Relaxed surfaces of GeHgSr2 (Fm-3m)

Miller indices refer to the conventional cell with roughly a = 7.8 Å. A slab's termination, or an adsorbate's site, needn't be the most stable one. Unless it was free, the lattice is the bulk crystal's, which may come from another functional.

A (111) slab (6 Ge, 6 Hg and 12 Sr atoms), relaxed in r2SCAN:
24
Lattice="5.5193 0 0 0 9.5597 0 0 0 28.9194" pbc="T T F"
Hg 0 3.2 7.758
Sr 2.76 1.57 8.82
Sr 0 6.393 8.847
Ge 2.76 4.79 9.921
Ge 0 9.557 9.931
Sr 0 3.19 11.119
Sr 2.76 7.962 11.097
Hg 2.76 1.587 12.168
Hg 0 6.371 12.18
Sr 0 0 13.347
Sr 2.76 4.779 13.358
Ge 0 3.187 14.46
Ge 2.76 7.966 14.46
Sr 2.76 1.594 15.562
Sr 0 6.373 15.572
Hg 0 0.002 16.739
Hg 2.76 4.786 16.751
Sr 0 3.183 17.801
Sr 2.76 7.971 17.823
Ge 2.76 1.583 18.999
Ge 0 6.376 18.989
Sr 2.76 4.803 20.1
Sr 0 9.539 20.072
Hg 0 3.173 21.162

A (111) slab (3 Ge, 3 Hg and 6 Sr atoms), relaxed in r2SCAN with the first 4 atoms held:
12
Lattice="5.5193 0 0 -2.7596 4.7798 0 0 0 27.7928" pbc="T T F"
Hg 2.76 1.593 12.206
Sr 0 0 13.333
Ge 0 3.187 14.46
Sr 2.76 1.593 15.586
Hg 0 3.187 7.75
Sr 2.76 1.593 8.805
Ge 0 0 9.947
Sr 0 3.187 11.113
Hg 0 0 16.745
Sr 0 3.187 17.829
Ge 2.76 1.593 19.017
Sr 0 0 20.036

A (110) slab (6 Ge, 6 Hg and 12 Sr atoms), relaxed in r2SCAN:
24
Lattice="5.5193 0 0 0 7.8054 0 0 0 29.1982" pbc="T T F"
Sr 2.76 1.872 7.659
Hg 0 3.903 7.746
Sr 2.76 5.934 7.659
Ge 0 0 7.914
Hg 2.76 0 10.344
Ge 2.76 3.903 10.289
Sr 0 1.954 10.513
Sr 0 5.851 10.513
Sr 2.76 1.954 13.149
Sr 2.76 5.852 13.149
Ge 0 0 13.345
Hg 0 3.903 13.352
Hg 2.76 0 15.847
Ge 2.76 3.903 15.853
Sr 0 1.949 16.05
Sr 0 5.856 16.05
Sr 2.76 1.948 18.685
Sr 2.76 5.857 18.685
Ge 0 0 18.909
Hg 0 3.903 18.854
Ge 2.76 3.903 21.285
Hg 2.76 0 21.453
Sr 0 2.031 21.539
Sr 0 5.774 21.539

A (331) slab (14 Ge, 14 Hg and 28 Sr atoms), relaxed in r2SCAN:
56
Lattice="11.0386 0 0 2.7596 12.029 0 0 0 27.9348" pbc="T T F"
Hg 5.519 3.518 7.766
Sr 2.611 2.116 8.228
Sr 8.422 2.112 8.232
Ge 5.525 0.303 8.677
Ge 11.045 0.202 8.755
Sr 5.542 10.392 8.929
Sr 11.008 10.39 8.928
Hg 2.755 8.319 9.44
Hg 8.278 8.272 9.488
Sr 5.502 6.2 9.791
Sr 11.045 6.211 9.902
Ge 8.3 4.427 10.547
Ge 2.725 4.4 10.564
Sr 11.029 2.545 11.019
Sr 5.516 2.551 10.989
Hg 8.268 0.738 11.209
Hg 2.756 0.751 11.205
Sr 2.76 10.801 11.714
Sr 8.272 10.817 11.696
Ge 5.524 8.784 11.925
Ge 11.039 8.81 11.934
Sr 2.76 6.964 12.612
Sr 8.284 6.955 12.633
Hg 5.521 5.124 13.006
Hg 11.055 5.069 13.095
Sr 2.772 3.152 13.663
Sr 8.273 3.154 13.657
Ge 5.522 1.256 13.957
Ge 11.036 1.276 13.978
Sr 5.507 11.41 14.272
Sr 11.045 11.408 14.278
Hg 8.262 9.492 14.84
Hg 2.758 9.438 14.928
Sr 5.519 7.598 15.323
Sr 11.034 7.607 15.302
Ge 2.755 5.778 16.01
Ge 8.278 5.752 16.001
Sr 11.045 3.745 16.239
Sr 5.519 3.76 16.221
Hg 2.763 1.781 16.729
Hg 8.29 1.795 16.726
Sr 2.763 12.01 16.946
Sr 8.289 12.016 16.916
Ge 11.017 10.135 17.388
Ge 5.554 10.162 17.37
Sr 8.273 8.35 18.033
Sr 2.777 8.361 18.144
Hg 11.039 6.29 18.447
Hg 5.524 6.243 18.495
Sr 2.737 4.17 19.006
Sr 8.309 4.171 19.007
Ge 5.513 2.33 19.18
Ge 11.032 2.23 19.258
Sr 2.909 0.416 19.706
Sr 8.136 0.42 19.703
Hg 2.76 11.043 20.168
